Relaxed structures from a DFT study of Ti substituting for Al at the (211) twin boundary in θ-CuAl2

They can include metastable forms and reference structures, such as a clean host or a free molecule. Learned potentials proposed many of the starting structures, and made any amorphous part.

A periodic cell (Al95Cu48Ti), relaxed in r2SCAN with the first 24 atoms held:
144
Lattice="6.8402 -4.8015 0 1.689 9.603 0 0 0 28.1067" pbc="T T T"
Cu 1.464 2.077 0.713
Cu 2.308 6.878 0.713
Al 4.456 -0.753 1.02
Al 5.3 4.048 1.02
Al 5.98 -3.622 1.318
Al 6.825 1.18 1.318
Al 1.536 -0.371 1.495
Al 2.381 4.43 1.495
Al 3.8 1.877 1.702
Al 4.644 6.678 1.702
Cu 6.787 -1.255 1.821
Cu 7.631 3.546 1.821
Cu 1.587 2.341 26.371
Cu 2.431 7.142 26.371
Al 5.429 0.671 26.752
Al 6.273 5.473 26.752
Al 0.71 0.084 27.033
Al 1.554 4.885 27.033
Al 2.979 -1.721 27.088
Al 3.823 3.08 27.088
Al 6.177 -1.979 27.387
Al 7.022 2.823 27.387
Cu 3.087 0.707 27.653
Cu 3.932 5.509 27.653
Cu 5.334 0.295 3.061
Cu 6.178 5.098 3.056
Al 1.466 2.06 3.267
Al 2.313 6.863 3.266
Al 5.326 -2.19 3.715
Al 3.015 -0.566 3.669
Al 6.168 2.616 3.707
Al 3.861 4.238 3.674
Al 7.652 -0.081 4
Al 8.492 4.716 4.007
Cu 3.821 1.763 4.237
Cu 4.669 6.566 4.24
Cu 2.319 3.229 5.398
Cu 3.167 8.028 5.404
Al 5.32 0.238 5.625
Al 6.17 5.037 5.618
Al 6.827 -2.416 5.93
Al 7.672 2.392 5.932
Al 2.337 0.762 6.056
Al 3.189 5.562 6.065
Al 4.679 2.924 6.347
Al 3.837 -1.895 6.354
Cu 0.836 4.722 6.548
Cu 1.679 9.51 6.557
Cu 5.347 -3.433 7.747
Cu 6.186 1.405 7.725
Al 2.346 3.202 7.95
Al 3.173 7.965 7.965
Al 6.167 -1.08 8.327
Al 3.857 0.532 8.275
Al 4.684 5.336 8.293
Al 7.051 3.705 8.405
Al 0.874 1.057 8.659
Al 1.688 5.85 8.696
Cu 3.85 -1.955 8.901
Cu 4.684 2.875 8.907
Cu 2.35 -0.489 10.056
Cu 3.205 4.331 10.111
Al 5.364 -3.48 10.297
Al 6.166 1.348 10.265
Al 0.854 3.473 10.509
Al 3.223 1.844 10.718
Al 1.7 8.294 10.672
Al 4.072 6.642 10.761
Al 4.66 -0.749 11.007
Al 5.518 4.05 11.087
Cu 0.876 1.024 11.174
Cu 1.667 5.769 11.238
Cu 6.167 -2.239 12.266
Cu 6.949 2.501 12.332
Al 2.29 -0.638 12.611
Al 3.117 4.208 12.692
Al 6.978 -0.001 12.969
Al 4.692 1.755 13.067
Al 5.692 6.493 13.072
Ti 8.133 4.775 13.234
Al 1.554 2.042 13.294
Al 2.338 6.887 13.316
Cu 4.577 -0.685 13.59
Cu 5.438 4.1 13.627
Cu 6.132 -2.196 14.706
Cu 6.982 2.627 14.775
Al 3.199 0.736 15.105
Al 3.987 5.555 15.063
Al 1.606 3.557 15.432
Al 6.076 0.297 15.536
Al 6.865 5.117 15.549
Al 2.39 8.332 15.525
Al 3.824 -1.886 15.759
Cu 0.827 1.166 15.804
Al 4.677 2.916 15.776
Cu 1.655 5.963 15.911
Cu 2.308 -0.34 17.122
Cu 3.148 4.461 17.129
Al 6.168 -2.13 17.292
Al 7.013 2.687 17.336
Al 4.636 0.532 17.732
Al 2.308 2.129 17.745
Al 5.468 5.341 17.744
Al 3.174 6.93 17.789
Al 6.832 -4.765 18.074
Al 7.669 0.001 18.088
Cu 3.841 -1.79 18.31
Cu 4.666 3.001 18.312
Cu 5.353 -3.25 19.47
Cu 6.198 1.551 19.46
Al 2.349 -0.252 19.673
Al 3.19 4.55 19.68
Al 0.859 2.406 19.991
Al 1.706 7.203 19.996
Al 5.341 -0.782 20.115
Al 6.19 4.021 20.107
Al 3.848 1.863 20.428
Al 4.695 6.669 20.426
Cu 6.852 -4.721 20.626
Cu 7.691 0.076 20.632
Cu 2.365 3.414 21.798
Cu 3.211 8.221 21.796
Al 5.377 -3.158 22.021
Al 6.217 1.642 22.017
Al 3.873 -0.515 22.361
Al 1.542 1.091 22.408
Al 4.718 4.285 22.36
Al 2.386 5.892 22.408
Al 6.863 -1.029 22.765
Al 7.71 3.773 22.763
Cu 3.885 1.954 22.969
Cu 4.727 6.756 22.97
Cu 5.382 0.52 24.172
Cu 6.228 5.321 24.169
Al 2.397 3.493 24.323
Al 3.24 8.296 24.321
Al 6.883 -3.403 24.613
Al 7.726 1.402 24.611
Al 4.512 -1.806 24.813
Al 5.359 2.993 24.815
Al 3.056 0.788 25.094
Al 3.902 5.592 25.097
Cu 6.896 -0.917 25.312
Cu 7.741 3.884 25.312

A periodic cell (Al95Cu48Ti), relaxed in r2SCAN with the first 24 atoms held:
144
Lattice="6.8402 -4.8015 0 1.689 9.603 0 0 0 28.1067" pbc="T T T"
Cu 1.464 2.077 0.713
Cu 2.308 6.878 0.713
Al 4.456 -0.753 1.02
Al 5.3 4.048 1.02
Al 5.98 -3.622 1.318
Al 6.825 1.18 1.318
Al 1.536 -0.371 1.495
Al 2.381 4.43 1.495
Al 3.8 1.877 1.702
Al 4.644 6.678 1.702
Cu 6.787 -1.255 1.821
Cu 7.631 3.546 1.821
Cu 1.587 2.341 26.371
Cu 2.431 7.142 26.371
Al 5.429 0.671 26.752
Al 6.273 5.473 26.752
Al 0.71 0.084 27.033
Al 1.554 4.885 27.033
Al 2.979 -1.721 27.088
Al 3.823 3.08 27.088
Al 6.177 -1.979 27.387
Al 7.022 2.823 27.387
Cu 3.087 0.707 27.653
Cu 3.932 5.509 27.653
Cu 5.318 0.293 3.055
Cu 6.164 5.094 3.057
Al 1.449 2.054 3.263
Al 2.294 6.852 3.266
Al 5.304 -2.19 3.711
Al 2.998 -0.574 3.677
Al 6.149 2.609 3.71
Al 3.844 4.228 3.674
Al 7.621 -0.087 4.01
Al 8.472 4.714 4.007
Cu 3.797 1.756 4.244
Cu 4.642 6.559 4.239
Cu 2.28 3.217 5.398
Cu 3.128 8.017 5.406
Al 5.289 0.22 5.617
Al 6.134 5.029 5.613
Al 6.786 -2.435 5.937
Al 7.626 2.368 5.938
Al 2.293 0.749 6.057
Al 3.139 5.553 6.05
Al 4.647 2.905 6.34
Al 3.803 -1.898 6.355
Cu 7.63 -0.105 6.567
Cu 8.472 4.693 6.56
Cu 5.292 -3.444 7.75
Cu 6.13 1.355 7.757
Al 2.279 3.146 7.953
Al 3.136 7.949 7.957
Al 3.778 0.501 8.279
Al 4.64 5.313 8.279
Al 6.134 -1.118 8.361
Al 6.963 3.685 8.356
Al 0.804 1.007 8.694
Al 1.636 5.827 8.693
Cu 3.805 -1.966 8.926
Cu 4.624 2.843 8.867
Cu 2.298 -0.538 10.089
Cu 3.146 4.296 10.061
Al 5.284 -3.522 10.293
Al 6.115 1.332 10.312
Al 0.832 3.409 10.533
Al 1.669 8.203 10.547
Al 3.151 1.816 10.686
Al 4.054 6.593 10.756
Al 4.649 -0.784 11.076
Al 5.447 3.972 11.052
Cu 0.808 0.907 11.241
Cu 1.684 5.737 11.247
Cu 6.188 -2.341 12.309
Cu 6.988 2.497 12.314
Al 2.342 -0.604 12.683
Al 3.143 4.206 12.679
Al 6.94 -0.019 12.909
Ti 4.563 1.749 13.03
Al 7.92 4.741 13.031
Al 5.63 6.535 13.048
Al 1.628 2.028 13.324
Al 2.413 6.812 13.314
Cu 4.645 -0.767 13.629
Cu 5.497 4.161 13.61
Cu 7.079 2.702 14.734
Cu 6.27 -2.135 14.761
Al 3.26 0.732 15.131
Al 4.107 5.591 15.098
Al 2.579 8.401 15.394
Al 6.104 0.414 15.451
Al 1.613 3.629 15.483
Al 7.017 5.145 15.573
Al 4.742 2.936 15.714
Al 3.943 -1.894 15.799
Cu 0.916 1.22 15.908
Cu 1.762 6.054 15.876
Cu 2.39 -0.305 17.141
Cu 3.223 4.501 17.11
Al 6.265 -2.064 17.342
Al 7.072 2.735 17.3
Al 4.752 0.545 17.714
Al 5.546 5.369 17.745
Al 2.404 2.171 17.783
Al 3.242 6.98 17.772
Al 0.065 0.056 18.082
Al 0.911 4.888 18.075
Cu 3.916 -1.768 18.318
Cu 4.743 3.032 18.279
Cu 5.423 -3.229 19.482
Cu 6.265 1.585 19.461
Al 2.415 -0.232 19.682
Al 3.256 4.571 19.667
Al 0.92 2.429 20.001
Al 1.765 7.232 19.995
Al 5.418 -0.753 20.116
Al 6.243 4.043 20.114
Al 3.912 1.895 20.412
Al 4.752 6.687 20.419
Cu 0.069 0.098 20.634
Cu 0.92 4.91 20.632
Cu 2.418 3.438 21.796
Cu 3.261 8.237 21.798
Al 5.421 -3.147 22.028
Al 6.263 1.662 22.018
Al 3.919 -0.501 22.352
Al 1.585 1.112 22.414
Al 4.764 4.295 22.357
Al 2.429 5.912 22.418
Al 6.909 -1.008 22.76
Al 7.75 3.788 22.765
Cu 3.921 1.967 22.967
Cu 4.768 6.77 22.964
Cu 5.407 0.53 24.168
Cu 6.25 5.332 24.172
Al 2.423 3.497 24.325
Al 3.265 8.297 24.327
Al 6.901 -3.395 24.605
Al 7.746 1.407 24.608
Al 4.532 -1.798 24.821
Al 5.375 3.004 24.819
Al 3.074 0.801 25.091
Al 3.916 5.603 25.09
Cu 6.911 -0.913 25.309
Cu 7.755 3.89 25.313

A periodic cell (Al95Cu48Ti), relaxed in r2SCAN with the first 24 atoms held:
144
Lattice="6.8402 -4.8015 0 1.689 9.603 0 0 0 28.1067" pbc="T T T"
Cu 1.464 2.077 0.713
Cu 2.308 6.878 0.713
Al 4.456 -0.753 1.02
Al 5.3 4.048 1.02
Al 5.98 -3.622 1.318
Al 6.825 1.18 1.318
Al 1.536 -0.371 1.495
Al 2.381 4.43 1.495
Al 3.8 1.877 1.702
Al 4.644 6.678 1.702
Cu 6.787 -1.255 1.821
Cu 7.631 3.546 1.821
Cu 1.587 2.341 26.371
Cu 2.431 7.142 26.371
Al 5.429 0.671 26.752
Al 6.273 5.473 26.752
Al 0.71 0.084 27.033
Al 1.554 4.885 27.033
Al 2.979 -1.721 27.088
Al 3.823 3.08 27.088
Al 6.177 -1.979 27.387
Al 7.022 2.823 27.387
Cu 3.087 0.707 27.653
Cu 3.932 5.509 27.653
Cu 5.326 0.277 3.059
Cu 6.169 5.079 3.06
Al 1.451 2.032 3.263
Al 2.297 6.832 3.262
Al 5.31 -2.208 3.709
Al 3 -0.606 3.674
Al 6.155 2.592 3.709
Al 3.844 4.197 3.675
Al 7.636 -0.114 4.016
Al 8.48 4.685 4.012
Cu 3.804 1.723 4.241
Cu 4.648 6.525 4.24
Cu 2.291 3.17 5.403
Cu 3.138 7.972 5.404
Al 5.292 0.173 5.613
Al 6.137 4.975 5.612
Al 6.795 -2.49 5.934
Al 7.638 2.31 5.933
Al 2.307 0.702 6.057
Al 3.15 5.504 6.059
Al 3.806 -1.952 6.358
Al 4.652 2.852 6.354
Cu 7.637 -0.168 6.57
Cu 8.479 4.633 6.56
Cu 5.3 -3.508 7.74
Cu 6.142 1.293 7.74
Al 2.293 3.072 7.953
Al 3.129 7.871 7.951
Al 3.793 0.426 8.283
Al 4.637 5.23 8.283
Al 6.14 -1.183 8.373
Al 6.976 3.617 8.362
Al 0.808 0.939 8.693
Al 1.65 5.74 8.706
Cu 3.795 -2.047 8.907
Cu 4.638 2.758 8.9
Cu 2.289 -0.611 10.079
Cu 3.148 4.201 10.097
Al 5.293 -3.593 10.273
Al 6.136 1.233 10.287
Al 0.808 3.318 10.566
Al 1.638 8.107 10.568
Al 3.14 1.722 10.71
Al 3.993 6.525 10.731
Al 4.629 -0.893 11.022
Al 5.479 3.896 11.039
Cu 0.803 0.825 11.253
Cu 1.638 5.642 11.254
Cu 6.126 -2.446 12.331
Cu 6.954 2.34 12.405
Al 2.28 -0.748 12.653
Al 3.128 4.069 12.671
Al 4.684 1.618 12.924
Al 7.82 4.655 12.936
Al 7.049 -0.223 12.983
Al 5.55 6.458 12.957
Al 1.563 1.91 13.359
Al 2.356 6.693 13.376
Cu 4.607 -0.79 13.546
Cu 5.447 4.025 13.58
Cu 6.323 -2.027 14.76
Cu 7.252 2.972 14.797
Al 3.337 0.751 15.08
Al 4.178 5.583 15.068
Al 1.702 3.788 15.346
Al 2.752 8.523 15.294
Ti 6.142 0.619 15.393
Al 7.178 5.314 15.544
Al 4.003 -1.819 15.76
Al 4.792 3.009 15.784
Cu 1.067 1.365 15.902
Cu 1.882 6.2 15.893
Cu 3.3 4.587 17.112
Cu 2.432 -0.217 17.156
Al 6.323 -1.93 17.285
Al 7.135 2.836 17.314
Al 4.762 0.661 17.709
Al 5.622 5.439 17.717
Al 2.456 2.289 17.786
Al 3.307 7.071 17.765
Al 0.949 5.015 17.997
Al 0.119 0.177 18.059
Cu 3.94 -1.686 18.304
Cu 4.781 3.136 18.332
Cu 5.453 -3.128 19.443
Cu 6.275 1.672 19.485
Al 2.437 -0.156 19.687
Al 3.258 4.658 19.668
Al 0.936 2.506 19.988
Al 1.772 7.308 19.982
Al 5.406 -0.668 20.124
Al 6.268 4.142 20.124
Al 3.915 1.967 20.409
Al 4.769 6.77 20.406
Cu 0.081 0.175 20.612
Cu 0.919 4.978 20.593
Cu 2.416 3.507 21.789
Cu 3.258 8.3 21.795
Al 5.425 -3.084 22.02
Al 6.273 1.716 22.033
Al 3.913 -0.456 22.355
Al 1.584 1.172 22.404
Al 4.759 4.345 22.357
Al 2.418 5.975 22.402
Al 6.912 -0.954 22.749
Al 7.754 3.851 22.756
Cu 3.917 2.015 22.961
Cu 4.761 6.814 22.956
Cu 5.405 0.563 24.165
Cu 6.248 5.367 24.168
Al 2.409 3.524 24.327
Al 3.26 8.327 24.332
Al 6.898 -3.375 24.599
Al 7.742 1.426 24.605
Al 4.528 -1.766 24.816
Al 5.374 3.034 24.818
Al 3.076 0.825 25.086
Al 3.919 5.627 25.081
Cu 6.905 -0.898 25.313
Cu 7.751 3.907 25.312

A periodic cell (Al95Cu48Ti), relaxed in r2SCAN with the first 24 atoms held:
144
Lattice="6.8402 -4.8015 0 1.689 9.603 0 0 0 28.1067" pbc="T T T"
Cu 1.464 2.077 0.713
Cu 2.308 6.878 0.713
Al 4.456 -0.753 1.02
Al 5.3 4.048 1.02
Al 5.98 -3.622 1.318
Al 6.825 1.18 1.318
Al 1.536 -0.371 1.495
Al 2.381 4.43 1.495
Al 3.8 1.877 1.702
Al 4.644 6.678 1.702
Cu 6.787 -1.255 1.821
Cu 7.631 3.546 1.821
Cu 1.587 2.341 26.371
Cu 2.431 7.142 26.371
Al 5.429 0.671 26.752
Al 6.273 5.473 26.752
Al 0.71 0.084 27.033
Al 1.554 4.885 27.033
Al 2.979 -1.721 27.088
Al 3.823 3.08 27.088
Al 6.177 -1.979 27.387
Al 7.022 2.823 27.387
Cu 3.087 0.707 27.653
Cu 3.932 5.509 27.653
Cu 5.326 0.284 3.058
Cu 6.17 5.083 3.057
Al 1.457 2.038 3.263
Al 2.296 6.84 3.266
Al 5.311 -2.202 3.71
Al 3.003 -0.59 3.682
Al 6.154 2.599 3.704
Al 3.845 4.205 3.673
Al 7.639 -0.114 4.014
Al 8.48 4.695 4.008
Cu 3.805 1.733 4.248
Cu 4.646 6.537 4.235
Cu 2.298 3.172 5.412
Cu 3.141 7.995 5.402
Al 5.299 0.185 5.611
Al 6.141 4.996 5.605
Al 6.8 -2.472 5.924
Al 7.649 2.324 5.92
Al 3.153 5.518 6.049
Al 2.341 0.714 6.119
Al 3.813 -1.922 6.338
Al 4.657 2.872 6.36
Cu 7.654 -0.158 6.564
Cu 8.492 4.657 6.56
Cu 5.307 -3.481 7.717
Cu 6.142 1.311 7.705
Al 3.119 7.885 7.946
Al 2.31 3.093 7.987
Al 6.953 3.644 8.317
Al 4.639 5.245 8.273
Al 6.145 -1.173 8.351
Al 3.792 0.499 8.43
Al 0.808 0.96 8.718
Al 1.639 5.754 8.696
Cu 3.771 -2.028 8.855
Cu 4.635 2.797 8.901
Cu 2.253 -0.611 10.083
Cu 3.145 4.232 10.118
Al 5.267 -3.55 10.246
Al 6.112 1.227 10.222
Al 1.609 8.145 10.525
Al 0.895 3.287 10.573
Al 3.97 6.551 10.725
Al 4.619 -0.898 10.94
Al 5.437 3.956 11.015
Ti 3.448 1.623 11.139
Cu 0.762 0.854 11.246
Cu 1.586 5.675 11.242
Cu 6.075 -2.349 12.291
Cu 6.91 2.437 12.288
Al 2.214 -0.694 12.641
Al 3.088 4.099 12.687
Al 7.789 4.71 12.939
Al 7.011 -0.125 13.006
Al 5.523 6.607 13.036
Al 1.491 1.988 13.309
Al 2.317 6.762 13.321
Al 4.864 1.855 13.422
Cu 4.55 -0.594 13.513
Cu 5.452 4.229 13.622
Cu 6.211 -1.98 14.725
Cu 7.044 2.78 14.742
Al 3.217 0.816 15.126
Al 4.059 5.639 15.089
Al 2.546 8.487 15.335
Al 1.706 3.7 15.355
Al 7.009 5.259 15.531
Al 6.173 0.429 15.567
Al 3.889 -1.792 15.73
Cu 0.9 1.323 15.837
Al 4.728 3.037 15.82
Cu 1.742 6.142 15.891
Cu 2.351 -0.237 17.124
Cu 3.195 4.588 17.127
Al 6.236 -1.986 17.294
Al 7.075 2.812 17.323
Al 4.693 0.622 17.736
Al 2.35 2.263 17.749
Al 5.536 5.431 17.725
Al 3.21 7.062 17.775
Al 0.046 0.15 18.049
Al 0.89 4.945 18.077
Cu 3.884 -1.705 18.289
Cu 4.719 3.102 18.306
Cu 5.406 -3.157 19.452
Cu 6.241 1.644 19.468
Al 2.387 -0.175 19.67
Al 3.231 4.639 19.678
Al 0.897 2.49 19.993
Al 1.737 7.288 20.005
Al 5.391 -0.697 20.107
Al 6.23 4.113 20.111
Al 3.889 1.944 20.416
Al 4.739 6.749 20.408
Cu 0.05 0.158 20.62
Cu 0.895 4.961 20.634
Cu 2.402 3.482 21.793
Cu 3.247 8.287 21.792
Al 5.405 -3.105 22.018
Al 6.25 1.702 22.026
Al 3.907 -0.469 22.35
Al 1.571 1.156 22.405
Al 4.751 4.331 22.358
Al 2.415 5.959 22.411
Al 6.896 -0.975 22.758
Al 7.74 3.829 22.757
Cu 3.91 2 22.966
Cu 4.755 6.801 22.959
Cu 5.4 0.553 24.168
Cu 6.245 5.356 24.17
Al 2.409 3.515 24.329
Al 3.253 8.315 24.327
Al 6.893 -3.38 24.609
Al 7.74 1.419 24.607
Al 4.523 -1.776 24.816
Al 5.371 3.025 24.818
Al 3.07 0.815 25.086
Al 3.915 5.618 25.086
Cu 6.904 -0.902 25.312
Cu 7.749 3.9 25.313

A periodic cell (Al95Cu48Ti), relaxed in r2SCAN with the first 24 atoms held:
144
Lattice="6.8402 -4.8015 0 1.689 9.603 0 0 0 28.1067" pbc="T T T"
Cu 1.464 2.077 0.713
Cu 2.308 6.878 0.713
Al 4.456 -0.753 1.02
Al 5.3 4.048 1.02
Al 5.98 -3.622 1.318
Al 6.825 1.18 1.318
Al 1.536 -0.371 1.495
Al 2.381 4.43 1.495
Al 3.8 1.877 1.702
Al 4.644 6.678 1.702
Cu 6.787 -1.255 1.821
Cu 7.631 3.546 1.821
Cu 1.587 2.341 26.371
Cu 2.431 7.142 26.371
Al 5.429 0.671 26.752
Al 6.273 5.473 26.752
Al 0.71 0.084 27.033
Al 1.554 4.885 27.033
Al 2.979 -1.721 27.088
Al 3.823 3.08 27.088
Al 6.177 -1.979 27.387
Al 7.022 2.823 27.387
Cu 3.087 0.707 27.653
Cu 3.932 5.509 27.653
Cu 5.311 0.28 3.053
Cu 6.157 5.08 3.054
Al 1.434 2.026 3.255
Al 2.279 6.824 3.258
Al 5.29 -2.207 3.698
Al 2.985 -0.607 3.679
Al 6.135 2.593 3.701
Al 3.83 4.194 3.678
Al 7.615 -0.117 4.008
Al 8.458 4.686 4.01
Cu 3.777 1.721 4.238
Cu 4.624 6.525 4.232
Cu 2.254 3.164 5.394
Cu 3.102 7.97 5.394
Al 5.258 0.163 5.593
Al 6.102 4.973 5.6
Al 6.754 -2.497 5.928
Al 7.607 2.304 5.929
Al 3.108 5.502 6.044
Al 2.262 0.699 6.054
Al 3.763 -1.958 6.348
Al 4.608 2.858 6.34
Cu 7.592 -0.177 6.553
Cu 8.438 4.632 6.554
Cu 5.242 -3.513 7.727
Cu 6.081 1.29 7.703
Al 2.221 3.056 7.941
Al 3.074 7.859 7.938
Al 6.061 -1.18 8.346
Al 3.733 0.41 8.287
Al 6.911 3.612 8.34
Al 4.577 5.223 8.276
Al 0.73 0.915 8.706
Al 1.576 5.744 8.674
Cu 3.721 -2.06 8.892
Cu 4.568 2.749 8.869
Cu 3.059 4.194 10.049
Cu 2.21 -0.648 10.091
Al 6.067 1.23 10.248
Al 5.192 -3.599 10.268
Al 0.707 3.313 10.539
Al 1.546 8.112 10.552
Al 3.064 1.695 10.666
Al 3.922 6.5 10.755
Al 4.555 -0.888 11.019
Al 5.404 3.889 11.012
Cu 0.713 0.807 11.249
Cu 1.551 5.659 11.219
Cu 6.009 -2.432 12.318
Cu 6.878 2.361 12.377
Al 3.018 3.997 12.511
Al 2.184 -0.802 12.672
Al 4.607 1.628 12.869
Al 7.687 4.648 12.934
Al 7.026 -0.239 12.997
Al 5.476 6.488 13.033
Al 1.407 1.849 13.319
Al 2.247 6.556 13.449
Cu 4.551 -0.711 13.59
Cu 5.283 4.013 13.611
Cu 6.313 -1.975 14.766
Cu 7.117 2.846 14.81
Al 3.278 0.862 15.094
Ti 2.193 3.641 15.07
Al 4.187 5.623 15.187
Al 2.655 8.487 15.307
Al 6.367 0.423 15.55
Al 7.098 5.265 15.55
Al 3.979 -1.796 15.777
Cu 0.962 1.31 15.895
Al 4.822 2.958 15.874
Cu 1.864 6.175 15.96
Cu 2.453 -0.219 17.133
Cu 3.336 4.64 17.235
Al 6.344 -1.97 17.294
Al 7.178 2.844 17.366
Al 4.797 0.65 17.725
Al 2.487 2.315 17.65
Al 5.64 5.452 17.776
Al 3.327 7.104 17.813
Al 0.147 0.168 18.078
Al 1.019 4.953 18.052
Cu 3.995 -1.664 18.311
Cu 4.83 3.116 18.374
Cu 5.491 -3.129 19.471
Cu 6.346 1.642 19.479
Al 2.468 -0.157 19.685
Al 3.341 4.657 19.732
Al 1.016 2.491 19.94
Al 1.819 7.309 20.026
Al 5.464 -0.673 20.131
Al 6.329 4.123 20.152
Al 3.962 1.945 20.424
Al 4.819 6.792 20.43
Cu 0.13 0.191 20.637
Cu 0.976 4.956 20.624
Cu 2.453 3.488 21.807
Cu 3.3 8.302 21.818
Al 5.457 -3.088 22.035
Al 6.305 1.696 22.034
Al 3.956 -0.461 22.357
Al 1.622 1.17 22.418
Al 4.793 4.341 22.368
Al 2.464 5.965 22.424
Al 6.944 -0.96 22.763
Al 7.782 3.839 22.75
Cu 3.954 2.009 22.971
Cu 4.797 6.811 22.977
Cu 5.426 0.558 24.176
Cu 6.272 5.359 24.176
Al 2.438 3.52 24.339
Al 3.288 8.322 24.345
Al 6.913 -3.376 24.609
Al 7.757 1.419 24.604
Al 4.547 -1.77 24.828
Al 5.388 3.031 24.833
Al 3.091 0.828 25.088
Al 3.936 5.625 25.089
Cu 6.919 -0.899 25.317
Cu 7.765 3.901 25.309

A periodic cell (Al95Cu48Ti), relaxed in r2SCAN with the first 24 atoms held:
144
Lattice="6.8402 -4.8015 0 1.689 9.603 0 0 0 28.1067" pbc="T T T"
Cu 1.464 2.077 0.713
Cu 2.308 6.878 0.713
Al 4.456 -0.753 1.02
Al 5.3 4.048 1.02
Al 5.98 -3.622 1.318
Al 6.825 1.18 1.318
Al 1.536 -0.371 1.495
Al 2.381 4.43 1.495
Al 3.8 1.877 1.702
Al 4.644 6.678 1.702
Cu 6.787 -1.255 1.821
Cu 7.631 3.546 1.821
Cu 1.587 2.341 26.371
Cu 2.431 7.142 26.371
Al 5.429 0.671 26.752
Al 6.273 5.473 26.752
Al 0.71 0.084 27.033
Al 1.554 4.885 27.033
Al 2.979 -1.721 27.088
Al 3.823 3.08 27.088
Al 6.177 -1.979 27.387
Al 7.022 2.823 27.387
Cu 3.087 0.707 27.653
Cu 3.932 5.509 27.653
Cu 5.331 0.297 3.057
Cu 6.174 5.099 3.059
Al 1.462 2.061 3.267
Al 2.306 6.862 3.267
Al 5.318 -2.186 3.711
Al 3.011 -0.564 3.674
Al 6.166 2.614 3.713
Al 3.856 4.238 3.672
Al 7.643 -0.083 4.005
Al 8.487 4.721 4.007
Cu 3.815 1.767 4.237
Cu 4.658 6.569 4.239
Cu 2.309 3.229 5.402
Cu 3.151 8.03 5.405
Al 5.316 0.242 5.612
Al 6.158 5.041 5.618
Al 6.814 -2.414 5.93
Al 7.657 2.388 5.934
Al 2.325 0.762 6.057
Al 3.171 5.563 6.059
Al 3.823 -1.876 6.345
Al 4.667 2.92 6.348
Cu 7.662 -0.09 6.562
Cu 8.506 4.715 6.564
Cu 5.323 -3.41 7.732
Cu 6.167 1.384 7.734
Al 2.318 3.174 7.958
Al 3.163 7.981 7.963
Al 3.82 0.538 8.288
Al 4.67 5.334 8.287
Al 6.157 -1.088 8.36
Al 6.998 3.715 8.351
Al 0.834 1.044 8.693
Al 1.68 5.843 8.689
Cu 3.817 -1.93 8.894
Cu 4.662 2.863 8.896
Cu 2.341 -0.478 10.107
Cu 3.179 4.31 10.097
Al 5.321 -3.437 10.272
Al 6.174 1.353 10.268
Al 1.689 8.26 10.54
Al 0.843 3.454 10.557
Al 4.06 6.646 10.746
Al 3.221 1.84 10.762
Al 4.674 -0.751 11.03
Al 5.518 4.052 11.004
Cu 1.691 5.771 11.243
Cu 0.825 0.966 11.252
Cu 6.159 -2.269 12.324
Cu 7.016 2.534 12.289
Al 2.344 -0.585 12.686
Al 3.16 4.175 12.67
Al 7.077 -0.012 13.016
Al 4.797 1.763 13.032
Al 7.905 4.789 13.019
Al 5.611 6.579 13.035
Al 1.574 2.03 13.309
Al 2.455 6.866 13.297
Cu 4.676 -0.665 13.622
Cu 5.501 4.146 13.565
Cu 7.102 2.723 14.709
Cu 6.256 -2.078 14.79
Al 4.107 5.553 15.045
Al 3.291 0.801 15.067
Al 1.774 3.608 15.356
Al 2.516 8.416 15.456
Al 6.227 0.424 15.58
Al 7.027 5.133 15.581
Al 3.912 -1.885 15.74
Cu 0.955 1.255 15.839
Al 4.807 2.962 15.767
Cu 1.795 6.033 15.796
Cu 2.453 -0.275 17.099
Cu 3.222 4.506 17.107
Al 6.285 -2.043 17.331
Ti 7.138 2.788 17.377
Al 5.538 5.329 17.732
Al 3.2 6.987 17.745
Al 4.757 0.607 17.76
Al 2.377 2.19 17.779
Al 0.142 0.153 18.063
Al 0.907 4.914 18.079
Cu 3.899 -1.779 18.286
Cu 4.694 3.034 18.344
Cu 5.402 -3.219 19.465
Cu 6.214 1.555 19.547
Al 2.419 -0.226 19.68
Al 3.217 4.538 19.689
Al 0.895 2.422 20.001
Al 1.721 7.203 19.963
Al 5.379 -0.768 20.142
Al 6.237 4.027 20.095
Al 3.868 1.881 20.449
Al 4.733 6.679 20.401
Cu 0.053 0.1 20.629
Cu 0.895 4.874 20.654
Cu 2.386 3.418 21.828
Cu 3.22 8.216 21.77
Al 5.391 -3.159 22.015
Al 6.235 1.634 22.049
Al 4.739 4.281 22.346
Al 3.884 -0.519 22.365
Al 1.567 1.092 22.419
Al 2.402 5.898 22.409
Al 6.887 -1.037 22.783
Al 7.727 3.783 22.754
Cu 4.739 6.751 22.944
Cu 3.894 1.955 22.991
Cu 5.392 0.518 24.175
Cu 6.234 5.319 24.161
Al 2.41 3.493 24.341
Al 3.244 8.285 24.307
Al 6.883 -3.398 24.613
Al 7.733 1.404 24.607
Al 4.512 -1.81 24.805
Al 5.367 2.996 24.814
Al 3.057 0.783 25.095
Al 3.913 5.599 25.093
Cu 6.9 -0.916 25.318
Cu 7.747 3.887 25.31
